Relaxed point defects in SnPbAg4Cd2S8 (P-4)

Each is one defect in a periodic cell, named by the atoms that it adds and removes. Nearby atoms may have rearranged, and its site needn't be the most stable one. Unless it was free, the lattice is the bulk crystal's, which may come from another functional.

One Ag vacancy (Ag15Cd8Pb4S32Sn4), relaxed in r2SCAN+rVV10:
63
Lattice="-11.7163 0 0 0 -11.7163 0 17.5744 17.5744 11.4605" pbc="T T T"
Sn -11.695 -11.693 0.013
Sn -5.88 -5.881 0.013
Ag -8.787 -2.929 0.008
Ag -2.929 -2.929 0
S -7.326 -7.351 1.221
S 1.468 1.493 1.221
S -1.417 -7.255 1.377
S -4.452 -4.457 1.368
S 1.404 -4.452 1.387
S -7.262 -1.406 1.387
S -1.406 -1.401 1.368
S -4.441 1.397 1.377
Ag 2.999 -5.933 2.732
Ag 2.859 0.075 2.732
Ag -2.943 -5.867 2.836
Cd -5.861 -2.939 2.841
Cd 0.003 -2.919 2.841
Ag -2.915 0.009 2.836
Cd 0.052 2.892 2.757
Cd -5.91 2.966 2.757
S 4.383 1.45 4.241
S 1.475 4.409 4.241
S -1.481 -4.396 4.276
S 4.362 -4.428 4.254
S -4.377 -1.462 4.276
S 1.496 -1.43 4.254
S -1.445 1.475 4.264
S -4.413 4.383 4.264
Ag -0.006 -0.015 5.738
Ag 5.844 0.006 5.723
Pb 2.929 2.929 5.699
Pb 8.787 2.929 5.73
Ag 0.015 5.852 5.723
Ag 5.864 5.873 5.738
Pb 2.929 8.787 5.73
Pb 8.787 8.787 5.761
S 7.333 1.445 7.197
S 1.462 1.481 7.184
S 4.396 4.377 7.184
S 10.241 4.413 7.197
S 7.308 7.333 7.22
S 1.43 7.354 7.206
S 4.428 10.22 7.206
S 10.267 10.241 7.22
Ag 5.867 2.915 8.625
Ag 11.708 2.943 8.625
Cd 2.919 5.861 8.619
Cd 2.939 11.714 8.619
Cd 8.825 5.91 8.703
Ag 11.641 8.717 8.729
Ag 5.933 8.858 8.729
Cd 8.75 11.664 8.703
S 7.255 4.441 10.083
S 13.118 4.452 10.092
S 4.452 7.262 10.074
S 13.122 10.312 10.074
S 4.457 13.123 10.092
S 10.319 13.134 10.083
S 10.223 7.326 10.24
S 7.351 10.248 10.24
Sn 11.693 5.88 11.447
Sn 5.881 11.695 11.447
Ag 14.645 8.787 11.453
